Relaxed point defects in Ag2In2Se3S (C2)

Each is one defect in a periodic cell, named by the atoms that it adds and removes. Nearby atoms may have rearranged, and its site needn't be the most stable one. Unless it was free, the lattice is the bulk crystal's, which may come from another functional.

One interstitial Na atom (Ag12In12NaS6Se18, charge +1), loosely relaxed in r2SCAN+rVV10:
49
Lattice="-6.5161 -9.1972 0.0304 6.5161 -9.1972 -0.0304 -5.4501 0 10.6156" pbc="T T T"
Se 0.02 -7.651 0.047
Se 0.006 -1.488 0.005
Ag -2.04 -12.373 1.039
Ag 4.537 -9.228 0.981
Ag -1.986 -6.275 1.136
Se 2.542 -10.905 1.227
Se 2.472 -4.786 1.241
Se -4.05 -7.844 1.284
In 0.65 -15.212 1.743
In 0.646 -3.098 1.936
In 0.738 -9.218 1.976
S -1.317 -16.592 2.616
S -1.219 -10.647 2.633
S -1.347 -4.415 2.657
In -3.172 -9.343 3.268
In -3.371 -3.142 3.347
In -3.371 -15.344 3.377
Ag -7.619 -9.684 3.729
Se -5.227 -10.809 4.025
Se -5.197 -4.845 4.026
Se 1.313 -7.82 4.078
Ag -0.803 -6.304 4.182
Ag -0.69 -12.431 4.312
Na -5.559 -7.752 4.297
Se -2.749 -13.75 5.326
Se -2.796 -7.69 5.293
Se -2.827 -1.533 5.313
Ag -4.784 -12.329 6.312
Ag 1.773 -9.227 6.402
Se -0.276 -4.775 6.447
Se -0.243 -10.866 6.532
Se -6.877 -7.852 6.694
Ag -4.762 -6.312 6.754
In -2.033 -3.071 7.245
In -2.119 -15.266 7.335
In -2.115 -9.245 7.272
S -4.132 -10.547 7.924
S -4.098 -16.627 8
S -4.073 -4.319 7.985
In -6.144 -15.346 8.574
In -6.091 -9.245 8.743
In -6.114 -3.046 8.663
Se -1.463 -7.796 9.327
Se -7.966 -10.891 9.393
Ag -3.402 -12.303 9.516
Ag -3.513 -6.194 9.514
Se -7.904 -4.737 9.454
Ag -9.988 -9.272 9.566
Se -5.486 -13.677 10.462
